Relaxed surfaces of Y5Zr3N8 (R-3m)

Miller indices refer to the conventional cell with roughly a = 6.8 Å, c = 16.6 Å. A slab's termination, or an adsorbate's site, needn't be the most stable one. Unless it was free, the lattice is the bulk crystal's, which may come from another functional.

A (01-12) slab (24 N, 15 Y and 9 Zr atoms), relaxed in r2SCAN with the first 16 atoms held:
48
Lattice="6.7187 0 0 0 6.7447 0 0 0 27.3272" pbc="T T F"
N 3.359 6.727 12.41
Y 1.68 1.751 12.468
Y 5.039 1.751 12.468
N 0 3.52 12.526
N 3.359 3.535 12.468
Zr 1.68 5.124 12.468
Zr 5.039 5.124 12.468
N 0 6.712 12.468
Y 0 0.078 14.848
Y 3.359 0.078 14.848
Zr 0 3.45 14.848
Y 3.359 3.45 14.848
N 1.631 5.087 14.779
N 5.088 5.087 14.779
N 1.631 1.814 14.917
N 5.088 1.814 14.917
N 0 0.155 7.698
N 0 3.301 7.727
N 3.359 3.294 7.697
Y 1.683 5.104 7.718
Y 5.036 5.104 7.718
N 3.359 0.139 7.794
Zr 1.682 1.726 7.874
Zr 5.037 1.726 7.874
N 1.72 1.696 9.982
N 4.999 1.696 9.982
Y 0 0.033 10.103
Zr 3.359 0.008 10.103
Y 3.359 3.445 10.102
Y 0 3.459 10.12
N 1.73 5.159 10.087
N 4.989 5.159 10.087
Zr 1.661 1.792 17.22
Zr 5.058 1.792 17.22
N 0 3.382 17.225
Y 1.667 5.135 17.202
Y 5.051 5.135 17.202
N 0 0.19 17.274
N 3.359 0.164 17.299
N 3.359 3.37 17.274
Zr 3.359 0.099 19.402
N 1.735 1.733 19.499
N 4.984 1.733 19.499
Y 0 0.103 19.613
Y 0 3.469 19.553
Y 3.359 3.472 19.61
N 1.746 5.228 19.585
N 4.972 5.228 19.585

A (12-32) slab (40 N, 25 Y and 15 Zr atoms), relaxed in r2SCAN with the first 32 atoms held:
80
Lattice="9.5201 0 0 4.7047 10.6601 0 0 0 24.957" pbc="T T F"
N 2.42 3.122 10.843
N 9.543 8.499 10.807
Zr 4.742 3.2 10.869
Y 9.502 3.2 10.869
N 7.063 3.279 10.895
Y 7.094 8.531 10.869
Zr 11.854 8.531 10.869
N 4.645 8.562 10.931
Zr 2.371 1.071 11.932
N 4.681 1.133 11.901
Y 7.131 1.071 11.932
N 7.104 6.308 11.901
Y 4.723 6.401 11.932
Y 9.483 6.401 11.932
N 9.58 1.009 11.962
N 11.863 6.494 11.963
N 4.802 4.24 12.933
Y 2.352 4.271 12.994
Zr 7.112 4.271 12.994
N 11.903 9.523 12.968
Zr 4.705 9.601 12.994
Y 9.465 9.601 12.994
N 7.026 9.68 13.02
N 9.423 4.303 13.056
N 2.362 2.049 14.026
N 4.645 7.534 14.026
Y 4.742 2.142 14.057
Y 9.502 2.142 14.057
N 7.121 2.235 14.088
N 9.543 7.41 14.088
Y 7.094 7.472 14.057
Zr 11.854 7.472 14.057
Y 4.732 4.126 7.705
Y 9.523 4.146 7.671
N 4.481 9.418 7.699
Y 7.151 9.427 7.682
N 2.372 4.027 7.808
N 9.538 9.324 7.751
N 7.125 4.207 7.873
Zr 11.862 9.383 7.879
Y 7.134 2.193 8.813
N 9.601 2.248 8.756
N 4.681 2.268 8.841
Y 4.737 7.499 8.824
N 7.184 7.492 8.767
N 11.794 7.589 8.832
Zr 2.364 2.253 8.9
Zr 9.465 7.564 8.912
N 2.38 0.036 9.644
N 9.434 5.369 9.632
Y 0.02 0.035 9.683
Y 4.737 0.066 9.691
N 4.791 5.25 9.709
Zr 7.13 5.339 9.69
Y 11.866 5.385 9.724
N 11.845 10.543 9.662
N 0.063 0.014 15.235
Y 4.75 5.288 15.205
N 7.159 5.293 15.226
Zr 9.446 5.293 15.211
N 11.816 5.425 15.211
Y 11.863 10.6 15.197
Zr 7.057 10.654 15.201
N 4.703 0.061 15.29
Zr 7.14 3.1 16.028
Y 2.333 3.155 16.112
N 11.839 8.351 16.108
N 4.796 3.071 16.188
N 9.407 3.172 16.168
Y 4.729 8.477 16.168
N 7.084 8.45 16.187
Y 9.447 8.475 16.155
Zr 4.749 1.25 17.038
Zr 11.86 6.523 17.009
N 2.501 1.132 17.092
N 7.016 1.287 17.144
N 9.558 6.422 17.091
Y 9.484 1.227 17.206
N 4.487 6.481 17.197
Y 7.132 6.465 17.214

A (01-12) slab (16 N, 10 Y and 6 Zr atoms), relaxed in RPBE with the first 16 atoms held:
32
Lattice="6.7739 0 0 0 6.7998 0 0 0 22.6266" pbc="T T F"
N 3.387 0.143 6.513
N 0 0.154 6.461
N 0 3.322 6.456
N 3.387 3.32 6.461
Y 1.699 5.148 6.507
Y 5.075 5.148 6.507
Zr 1.699 1.735 6.636
Zr 5.074 1.735 6.636
N 1.743 1.702 8.789
N 5.031 1.702 8.789
Y 0 0.052 8.858
Zr 3.387 0.052 8.858
Y 0 3.451 8.858
Y 3.387 3.451 8.858
N 1.743 5.201 8.928
N 5.031 5.201 8.928
Y 1.709 1.748 11.236
Y 5.065 1.748 11.236
Zr 1.72 5.187 11.239
Zr 5.054 5.187 11.239
N 0 3.536 11.343
N 3.387 3.567 11.307
N 0 6.776 11.306
N 3.387 6.787 11.275
Zr 0 3.481 13.44
Y 0 0.076 13.649
Y 3.387 0.066 13.595
N 1.626 1.847 13.641
N 5.148 1.847 13.641
N 1.636 5.12 13.561
N 5.138 5.12 13.561
Y 3.387 3.477 13.654

A (01-12) slab (16 N, 10 Y and 6 Zr atoms), relaxed in RPBE with the first 16 atoms held:
32
Lattice="6.7739 0 0 0 6.7998 0 0 0 22.6266" pbc="T T F"
Y 0 0.075 6.482
N 1.626 1.844 6.486
N 5.148 1.844 6.486
Y 3.387 3.474 6.481
Y 3.387 0.059 6.572
N 1.637 5.118 6.571
N 5.137 5.118 6.571
Zr 0 3.481 6.683
N 0 3.548 8.81
Y 1.693 1.764 8.869
Y 5.08 1.764 8.869
N 3.387 3.563 8.869
Zr 1.693 5.164 8.869
Zr 5.08 5.164 8.869
N 0 6.766 8.869
N 3.387 6.781 8.928
Y 0 3.494 11.249
Zr 3.387 6.792 11.245
Y 0 0.031 11.252
Y 3.387 3.471 11.252
N 1.742 5.195 11.291
N 5.032 5.195 11.291
N 1.731 1.709 11.394
N 5.043 1.709 11.394
Zr 1.699 1.735 13.5
Zr 5.075 1.735 13.5
N 3.387 0.143 13.624
N 0 0.153 13.677
N 0 3.319 13.676
N 3.387 3.318 13.677
Y 1.699 5.147 13.656
Y 5.075 5.147 13.656

A (01-12) slab with N added as an adsorbate (17 N, 10 Y and 6 Zr atoms), relaxed in RPBE with the first 16 atoms held:
33
Lattice="6.7739 0 0 0 6.7998 0 0 0 22.6266" pbc="T T F"
N 3.387 0.143 6.513
N 0 0.154 6.461
N 0 3.322 6.456
N 3.387 3.32 6.461
Y 1.699 5.148 6.507
Y 5.075 5.148 6.507
Zr 1.699 1.735 6.636
Zr 5.074 1.735 6.636
N 1.743 1.702 8.789
N 5.031 1.702 8.789
Y 0 0.052 8.858
Zr 3.387 0.052 8.858
Y 0 3.451 8.858
Y 3.387 3.451 8.858
N 1.743 5.201 8.928
N 5.031 5.201 8.928
Y 1.699 1.748 11.255
Y 5.07 1.754 11.264
N 3.4 3.552 11.299
Zr 1.698 5.167 11.277
Zr 5.057 5.174 11.258
N 3.396 6.786 11.288
N 6.754 6.781 11.298
N 6.755 3.524 11.354
N 1.659 5.139 13.317
Zr 6.772 3.466 13.546
N 5.116 5.118 13.537
N 1.622 1.825 13.625
Y 0.011 0.046 13.742
Y 3.389 0.071 13.658
N 5.148 1.845 13.681
Y 3.361 3.491 13.745
N 1.508 4.998 14.702

A (01-12) slab with N added as an adsorbate (17 N, 10 Y and 6 Zr atoms), relaxed in RPBE with the first 16 atoms held:
33
Lattice="6.7739 0 0 0 6.7998 0 0 0 22.6266" pbc="T T F"
Y 0 0.075 6.482
N 1.626 1.844 6.486
N 5.148 1.844 6.486
Y 3.387 3.474 6.481
Y 3.387 0.059 6.572
N 1.637 5.118 6.571
N 5.137 5.118 6.571
Zr 0 3.481 6.683
N 0 3.548 8.81
Y 1.693 1.764 8.869
Y 5.08 1.764 8.869
N 3.387 3.563 8.869
Zr 1.693 5.164 8.869
Zr 5.08 5.164 8.869
N 0 6.766 8.869
N 3.387 6.781 8.928
Y 0 0.045 11.28
Zr 3.387 0.009 11.255
Y 3.387 3.446 11.263
Y 0 3.472 11.263
N 1.742 5.207 11.29
N 5.032 5.207 11.29
N 1.724 1.694 11.382
N 5.05 1.694 11.382
N 3.387 3.373 13.429
N 3.387 0.09 13.579
Zr 1.722 1.747 13.602
Zr 5.051 1.747 13.602
N 0 0.143 13.703
N 0 3.317 13.673
Y 1.691 5.152 13.702
Y 5.083 5.152 13.702
N 3.387 2.951 14.775

A (01-12) slab with H added as an adsorbate (1 H, 16 N, 10 Y and 6 Zr atoms), relaxed in RPBE with the first 16 atoms held:
33
Lattice="6.7739 0 0 0 6.7998 0 0 0 22.6266" pbc="T T F"
N 3.387 0.143 6.513
N 0 0.154 6.461
N 0 3.322 6.456
N 3.387 3.32 6.461
Y 1.699 5.148 6.507
Y 5.075 5.148 6.507
Zr 1.699 1.735 6.636
Zr 5.074 1.735 6.636
N 1.743 1.702 8.789
N 5.031 1.702 8.789
Y 0 0.052 8.858
Zr 3.387 0.052 8.858
Y 0 3.451 8.858
Y 3.387 3.451 8.858
N 1.743 5.201 8.928
N 5.031 5.201 8.928
Y 1.731 1.745 11.273
Y 5.043 1.745 11.273
N 0 3.516 11.325
N 3.387 3.574 11.304
Zr 1.737 5.177 11.274
Zr 5.037 5.177 11.274
N 0 6.791 11.297
N 3.387 6.768 11.312
Zr 0 3.487 13.42
N 1.557 5.092 13.44
N 5.218 5.092 13.44
Y 0 0.077 13.656
N 1.648 1.838 13.662
N 5.127 1.838 13.663
Y 3.387 0.034 13.784
Y 3.387 3.55 13.858
H 3.387 5.296 15.422

A (01-12) slab with H added as an adsorbate (1 H, 16 N, 10 Y and 6 Zr atoms), relaxed in RPBE with the first 16 atoms held:
33
Lattice="6.7739 0 0 0 6.7998 0 0 0 22.6266" pbc="T T F"
Y 0 0.075 6.482
N 1.626 1.844 6.486
N 5.148 1.844 6.486
Y 3.387 3.474 6.481
Y 3.387 0.059 6.572
N 1.637 5.118 6.571
N 5.137 5.118 6.571
Zr 0 3.481 6.683
N 0 3.548 8.81
Y 1.693 1.764 8.869
Y 5.08 1.764 8.869
N 3.387 3.563 8.869
Zr 1.693 5.164 8.869
Zr 5.08 5.164 8.869
N 0 6.766 8.869
N 3.387 6.781 8.928
Y 0 0.011 11.289
Y 0 3.515 11.275
Y 3.387 3.486 11.266
N 1.751 5.203 11.296
N 5.023 5.203 11.296
Zr 3.387 6.782 11.272
N 1.719 1.712 11.377
N 5.054 1.712 11.377
N 3.387 0.207 13.491
Zr 1.712 1.74 13.481
Zr 5.062 1.74 13.481
N 3.387 3.226 13.584
N 0 0.14 13.697
N 0 3.337 13.692
Y 1.756 5.145 13.862
Y 5.017 5.145 13.862
H 3.387 5.176 15.429

A (01-12) slab with H added as an adsorbate (1 H, 16 N, 10 Y and 6 Zr atoms), relaxed in RPBE with the first 16 atoms held:
33
Lattice="6.7739 0 0 0 6.7998 0 0 0 22.6266" pbc="T T F"
N 3.387 0.143 6.513
N 0 0.154 6.461
N 0 3.322 6.456
N 3.387 3.32 6.461
Y 1.699 5.148 6.507
Y 5.075 5.148 6.507
Zr 1.699 1.735 6.636
Zr 5.074 1.735 6.636
N 1.743 1.702 8.789
N 5.031 1.702 8.789
Y 0 0.052 8.858
Zr 3.387 0.052 8.858
Y 0 3.451 8.858
Y 3.387 3.451 8.858
N 1.743 5.201 8.928
N 5.031 5.201 8.928
Y 1.688 1.761 11.251
Y 5.086 1.761 11.251
N 0 3.545 11.342
N 3.387 3.549 11.319
Zr 1.687 5.154 11.288
Zr 5.087 5.154 11.288
N 0 6.76 11.325
N 3.387 6.789 11.259
N 1.722 5.175 13.475
N 5.053 5.174 13.475
Y 3.387 0.069 13.577
N 1.601 1.84 13.649
N 5.173 1.84 13.649
Zr -0.001 3.349 13.653
Y 3.387 3.505 13.692
Y 0 6.782 13.722
H 6.773 4.006 15.524

A (01-12) slab with OH added as an adsorbate (1 H, 16 N, 1 O, 10 Y and 6 Zr atoms), relaxed in RPBE with the first 16 atoms held:
34
Lattice="6.7739 0 0 0 6.7998 0 0 0 22.6266" pbc="T T F"
Y 0 0.075 6.482
N 1.626 1.844 6.486
N 5.148 1.844 6.486
Y 3.387 3.474 6.481
Y 3.387 0.059 6.572
N 1.637 5.118 6.571
N 5.137 5.118 6.571
Zr 0 3.481 6.683
N 0 3.548 8.81
Y 1.693 1.764 8.869
Y 5.08 1.764 8.869
N 3.387 3.563 8.869
Zr 1.693 5.164 8.869
Zr 5.08 5.164 8.869
N 0 6.766 8.869
N 3.387 6.781 8.928
Y 0 0.009 11.287
Y 0 3.518 11.277
Y 3.387 3.488 11.267
N 1.75 5.203 11.291
N 5.024 5.203 11.291
Zr 3.387 6.778 11.263
N 1.72 1.713 11.374
N 5.054 1.713 11.374
N 3.387 0.203 13.483
Zr 1.715 1.736 13.474
Zr 5.059 1.736 13.474
N 3.387 3.204 13.585
N 0 0.136 13.698
N 0 3.344 13.701
Y 1.756 5.155 13.883
Y 5.018 5.155 13.883
O 3.387 5.212 15.601
H 3.387 4.393 16.122

A (01-12) slab with OH added as an adsorbate (1 H, 16 N, 1 O, 10 Y and 6 Zr atoms), relaxed in RPBE with the first 16 atoms held:
34
Lattice="6.7739 0 0 0 6.7998 0 0 0 22.6266" pbc="T T F"
N 3.387 0.143 6.513
N 0 0.154 6.461
N 0 3.322 6.456
N 3.387 3.32 6.461
Y 1.699 5.148 6.507
Y 5.075 5.148 6.507
Zr 1.699 1.735 6.636
Zr 5.074 1.735 6.636
N 1.743 1.702 8.789
N 5.031 1.702 8.789
Y 0 0.052 8.858
Zr 3.387 0.052 8.858
Y 0 3.451 8.858
Y 3.387 3.451 8.858
N 1.743 5.201 8.928
N 5.031 5.201 8.928
Y 1.735 1.744 11.275
Y 5.041 1.744 11.272
N 0.001 3.516 11.322
N 3.387 3.572 11.303
Zr 1.74 5.177 11.272
Zr 5.033 5.176 11.267
N 0.002 6.792 11.294
N 3.386 6.767 11.31
Zr 0 3.491 13.414
N 1.544 5.091 13.444
N 5.22 5.089 13.429
Y 6.771 0.075 13.643
N 1.657 1.833 13.674
N 5.122 1.837 13.664
Y 3.392 0.033 13.816
Y 3.396 3.552 13.876
O 3.475 5.29 15.585
H 2.723 5.294 16.197

A (01-12) slab with OH added as an adsorbate (1 H, 16 N, 1 O, 10 Y and 6 Zr atoms), relaxed in RPBE with the first 16 atoms held:
34
Lattice="6.7739 0 0 0 6.7998 0 0 0 22.6266" pbc="T T F"
N 3.387 0.143 6.513
N 0 0.154 6.461
N 0 3.322 6.456
N 3.387 3.32 6.461
Y 1.699 5.148 6.507
Y 5.075 5.148 6.507
Zr 1.699 1.735 6.636
Zr 5.074 1.735 6.636
N 1.743 1.702 8.789
N 5.031 1.702 8.789
Y 0 0.052 8.858
Zr 3.387 0.052 8.858
Y 0 3.451 8.858
Y 3.387 3.451 8.858
N 1.743 5.201 8.928
N 5.031 5.201 8.928
Y 1.722 1.735 11.262
Y 5.052 1.735 11.262
N 0 3.533 11.332
N 3.387 3.573 11.318
Zr 1.735 5.198 11.277
Zr 5.039 5.198 11.277
N 0 6.783 11.315
N 3.387 6.77 11.261
Zr 0 3.471 13.427
N 1.61 5.107 13.494
N 5.163 5.108 13.495
N 1.611 1.875 13.617
N 5.162 1.874 13.617
Y 0 0.077 13.685
Y 3.387 3.5 13.699
Y 3.387 0.087 13.925
O 3.385 6.623 15.995
H 3.369 6.538 16.953

A (01-12) slab with N4Y3Zr beyond the crystal's formula (20 N, 13 Y and 7 Zr atoms), relaxed in r2SCAN:
40
Lattice="6.7187 0 0 0 6.7447 0 0 0 24.958" pbc="T T F"
Y 0 0.001 7.725
Y 3.359 3.376 7.729
N 1.745 1.621 7.76
N 4.974 1.621 7.76
Y 0 3.38 7.783
N 1.738 5.119 7.839
N 4.981 5.119 7.839
Zr 3.359 0 7.938
N 3.359 6.686 10.019
Y 1.662 1.718 10.144
Y 5.056 1.718 10.144
N 0 3.465 10.081
N 3.359 3.473 10.058
Zr 1.652 5.049 10.13
Zr 5.066 5.049 10.13
N 0 6.659 10.057
N 1.644 5.049 12.395
N 5.074 5.049 12.395
Y 0 0.026 12.479
Y 3.359 0.026 12.479
Zr 0 3.398 12.479
Y 3.359 3.398 12.479
N 1.644 1.748 12.563
N 5.074 1.748 12.563
Zr 1.652 1.748 14.828
Zr 5.066 1.748 14.828
Y 1.662 5.079 14.815
Y 5.056 5.079 14.815
N 0 0.138 14.901
N 3.359 0.111 14.939
N 0 3.332 14.877
N 3.359 3.324 14.9
Zr 3.359 0.052 17.02
N 1.738 1.678 17.119
N 4.981 1.678 17.119
Y 0 0.051 17.233
Y 0 3.416 17.175
Y 3.359 3.421 17.229
N 1.745 5.176 17.198
N 4.974 5.176 17.198

A (01-12) slab with N4Y2Zr2 beyond the crystal's formula (20 N, 12 Y and 8 Zr atoms), relaxed in r2SCAN:
40
Lattice="6.7187 0 0 0 6.7447 0 0 0 24.9364" pbc="T T F"
N 0 0.155 7.711
N 0 3.301 7.749
N 3.359 3.293 7.711
Y 1.683 5.104 7.731
Y 5.036 5.104 7.731
N 3.359 0.14 7.806
Zr 1.682 1.725 7.889
Zr 5.036 1.725 7.889
N 1.718 1.696 9.976
N 5.001 1.696 9.976
Y 0 0.029 10.125
Y 3.359 3.447 10.124
Y 0 3.467 10.144
N 1.73 5.157 10.069
N 4.989 5.157 10.069
Zr 3.359 6.74 10.132
N 3.359 0.001 12.394
Y 1.68 1.751 12.468
Y 5.039 1.751 12.468
N 0 3.502 12.543
N 3.359 3.518 12.468
Zr 1.68 5.124 12.468
Zr 5.039 5.124 12.468
N 0 6.729 12.468
Y 3.359 0.036 14.792
Y 0 0.055 14.812
Zr 0 3.507 14.804
Y 3.359 3.474 14.812
N 1.63 5.09 14.868
N 5.089 5.09 14.868
N 1.642 1.807 14.961
N 5.077 1.807 14.961
Zr 1.677 1.778 17.048
Zr 5.042 1.778 17.048
N 0 3.362 17.13
N 0 0.21 17.226
N 3.359 0.202 17.188
N 3.359 3.348 17.225
Y 1.676 5.143 17.205
Y 5.042 5.143 17.205

A (01-12) slab with N6Y6Zr2 beyond the crystal's formula (38 N, 26 Y and 14 Zr atoms), relaxed in r2SCAN:
78
Lattice="6.7447 0 0 0 13.4373 0 0 0 24.958" pbc="T T F"
Y 3.394 3.34 7.708
Y 0 6.769 7.699
Y 3.38 10.096 7.733
Y 6.744 13.41 7.733
N 1.593 1.773 7.758
N 5.094 1.756 7.813
N 5.137 4.972 7.833
Y 3.468 6.803 7.753
N 5.14 8.438 7.811
N 1.638 8.468 7.759
N 1.625 11.7 7.76
N 5.117 11.706 7.849
Y 3.37 13.428 7.786
Zr 6.639 3.247 7.923
Zr 0.014 10.088 7.939
N 6.675 3.35 10.025
N 6.693 10.085 10.024
Y 1.709 1.681 10.137
N 3.466 3.354 10.056
Zr 5.062 5.064 10.103
N 3.478 6.725 10.095
N 6.671 6.721 10.052
Y 1.727 8.371 10.131
Zr 5.064 8.364 10.132
N 3.48 10.086 10.061
Y 1.717 11.776 10.149
Zr 5.051 11.786 10.128
N 3.457 13.432 10.092
N 6.654 13.428 10.062
Zr 5.037 1.664 10.151
Y 1.726 5.058 10.196
N 5.039 1.639 12.423
N 5.047 5.079 12.394
N 5.05 8.361 12.406
N 5.04 11.797 12.4
Y 0.025 -0.001 12.482
Y 0.026 3.359 12.479
Y 3.398 3.359 12.479
N 1.757 5.08 12.535
Y 0.027 6.72 12.476
Zr 3.413 6.722 12.468
Y 0.026 10.078 12.479
Y 3.398 10.078 12.479
Zr 3.383 13.434 12.49
N 1.75 1.639 12.564
N 1.756 8.359 12.558
N 1.746 11.795 12.552
Y 5.07 1.661 14.762
Y 5.088 5.038 14.821
Zr 1.76 5.055 14.807
Zr 1.746 8.37 14.83
Y 5.08 8.38 14.809
Zr 1.733 11.792 14.826
Y 5.07 11.785 14.827
Zr 1.734 1.655 14.856
N 0.122 3.368 14.933
N 3.331 3.365 14.902
N 0.143 6.728 14.896
N 3.34 6.724 14.866
N 0.104 10.071 14.934
N 3.317 10.07 14.898
N 0.126 13.435 14.906
N 3.319 13.431 14.863
Zr 0.158 3.472 17.035
Zr 0.038 10.068 17.019
N 1.66 1.747 17.125
N 1.703 4.963 17.145
N 1.68 8.45 17.109
N 1.657 11.718 17.147
N 5.203 4.946 17.2
Y 0.053 6.746 17.225
Y 3.427 6.728 17.172
N 5.172 8.456 17.198
Y 3.416 10.06 17.226
N 5.159 11.688 17.199
Y 3.328 13.353 17.205
Y 3.403 3.378 17.25
Y 0.052 13.387 17.259

A (01-12) slab with N2Y3Zr beyond the crystal's formula (18 N, 13 Y and 7 Zr atoms), relaxed in r2SCAN:
38
Lattice="6.7187 0 0 0 6.7447 0 0 0 24.958" pbc="T T F"
Y 3.365 3.403 7.718
Y 6.697 6.737 7.713
N 4.944 1.608 7.753
Y 6.646 3.454 7.765
N 1.74 5.13 7.842
N 4.983 5.116 7.801
Zr 3.457 6.655 7.931
N 3.36 6.681 10.034
Y 5.05 1.718 10.122
N 0.002 3.467 10.104
N 3.354 3.47 10.061
Zr 1.653 5.062 10.104
Zr 5.063 5.052 10.143
N 0.009 6.665 10.06
Y 1.66 1.723 10.193
N 1.637 5.041 12.402
N 5.081 5.042 12.434
Y 0 0.026 12.479
Y 3.359 0.026 12.479
N 1.637 1.755 12.524
Zr 0 3.398 12.479
Y 3.359 3.398 12.479
N 5.082 1.756 12.556
Zr 1.656 1.745 14.815
Y 1.669 5.078 14.836
Y 5.058 5.074 14.765
N 3.358 0.115 14.924
N 6.709 0.131 14.898
Zr 5.066 1.735 14.854
N 3.365 3.327 14.897
N 6.717 3.33 14.854
Zr 3.261 0.142 17.027
N 4.979 1.666 17.116
Y 0.022 0.06 17.245
N 1.736 1.681 17.158
Y 0.073 3.343 17.193
Y 3.354 3.393 17.24
N 1.774 5.189 17.205

A (01-12) slab with Y3Zr beyond the crystal's formula (16 N, 13 Y and 7 Zr atoms), relaxed in r2SCAN:
36
Lattice="6.7187 0 0 0 6.7447 0 0 0 24.8199" pbc="T T F"
Y 3.359 3.439 7.661
Y 0 3.53 7.684
Y 0 6.72 7.659
N 1.735 5.136 7.757
N 4.983 5.136 7.757
Zr 3.359 6.581 7.869
N 3.359 3.474 10.001
N 0 6.668 9.997
N 3.359 6.672 9.981
Y 1.668 1.725 10.087
Y 5.05 1.725 10.087
N 0 3.479 10.057
Zr 1.655 5.056 10.066
Zr 5.063 5.056 10.066
Y 0 0.026 12.41
Y 3.359 0.026 12.41
Zr 0 3.398 12.41
Y 3.359 3.398 12.41
N 1.634 5.041 12.364
N 5.084 5.041 12.364
N 1.634 1.756 12.456
N 5.084 1.756 12.456
Y 1.668 5.072 14.733
Y 5.05 5.072 14.733
N 0 0.129 14.823
N 3.359 0.125 14.839
Zr 1.655 1.741 14.754
Zr 5.063 1.741 14.754
N 0 3.318 14.763
N 3.359 3.323 14.819
Zr 3.359 0.216 16.951
N 1.735 1.661 17.063
N 4.983 1.661 17.063
Y 0 3.266 17.136
Y 0 0.077 17.161
Y 3.359 3.358 17.159
